Relaxed surfaces of W8V4TiHg2 (P21/m)

Miller indices refer to the conventional cell with roughly a = 3.1 Å, b = 3.1 Å, c = 100.7 Å, beta = 90.0°. A slab's termination, or an adsorbate's site, needn't be the most stable one. Unless it was free, the lattice is the bulk crystal's, which may come from another functional.

A (001) slab (8 Hg, 4 Ti, 16 V and 32 W atoms), relaxed in r2SCAN:
60
Lattice="3.1112 0 0 0 3.1097 0 0 0 112.4503" pbc="T T F"
Hg 2.333 2.302 7.138
Hg 2.333 0.765 9.956
Hg 0.778 0.769 12.586
Ti 2.333 2.324 14.526
Hg 0.778 0.77 16.485
Ti 2.333 2.325 18.383
W 0.778 0.771 19.927
V 2.333 2.326 21.417
W 0.778 0.771 22.975
W 2.333 2.327 24.548
V 0.778 0.772 26.078
W 2.333 2.327 27.605
W 0.778 0.772 29.186
V 2.333 2.328 30.716
W 0.778 0.773 32.243
W 2.333 2.328 33.825
V 0.778 0.773 35.353
W 2.333 2.328 36.882
W 0.778 0.774 38.462
V 2.333 2.329 39.991
W 0.778 0.774 41.52
W 2.333 2.329 43.101
V 0.778 0.774 44.629
W 2.333 2.329 46.158
W 0.778 0.775 47.739
V 2.333 2.33 49.268
W 0.778 0.775 50.797
W 2.333 2.33 52.377
V 0.778 0.775 53.906
W 2.333 2.33 55.435
W 0.778 0.775 57.016
V 2.333 2.33 58.544
W 0.778 0.775 60.073
W 2.333 2.33 61.654
V 0.778 0.775 63.183
W 2.333 2.33 64.712
W 0.778 0.775 66.292
V 2.333 2.33 67.821
W 0.778 0.775 69.35
W 2.333 2.33 70.93
V 0.778 0.775 72.459
W 2.333 2.33 73.988
W 0.778 0.775 75.568
V 2.333 2.33 77.097
W 0.778 0.775 78.625
W 2.333 2.33 80.207
V 0.778 0.775 81.735
W 2.333 2.33 83.264
W 0.778 0.775 84.845
V 2.333 2.33 86.373
W 0.778 0.775 87.902
W 2.333 2.33 89.475
V 0.778 0.775 91.033
W 2.333 2.329 92.524
Ti 0.778 0.774 94.068
Hg 2.333 2.329 95.965
Ti 0.778 0.774 97.924
Hg 2.333 2.329 99.864
Hg 0.778 2.327 102.495
Hg 0.778 0.765 105.312
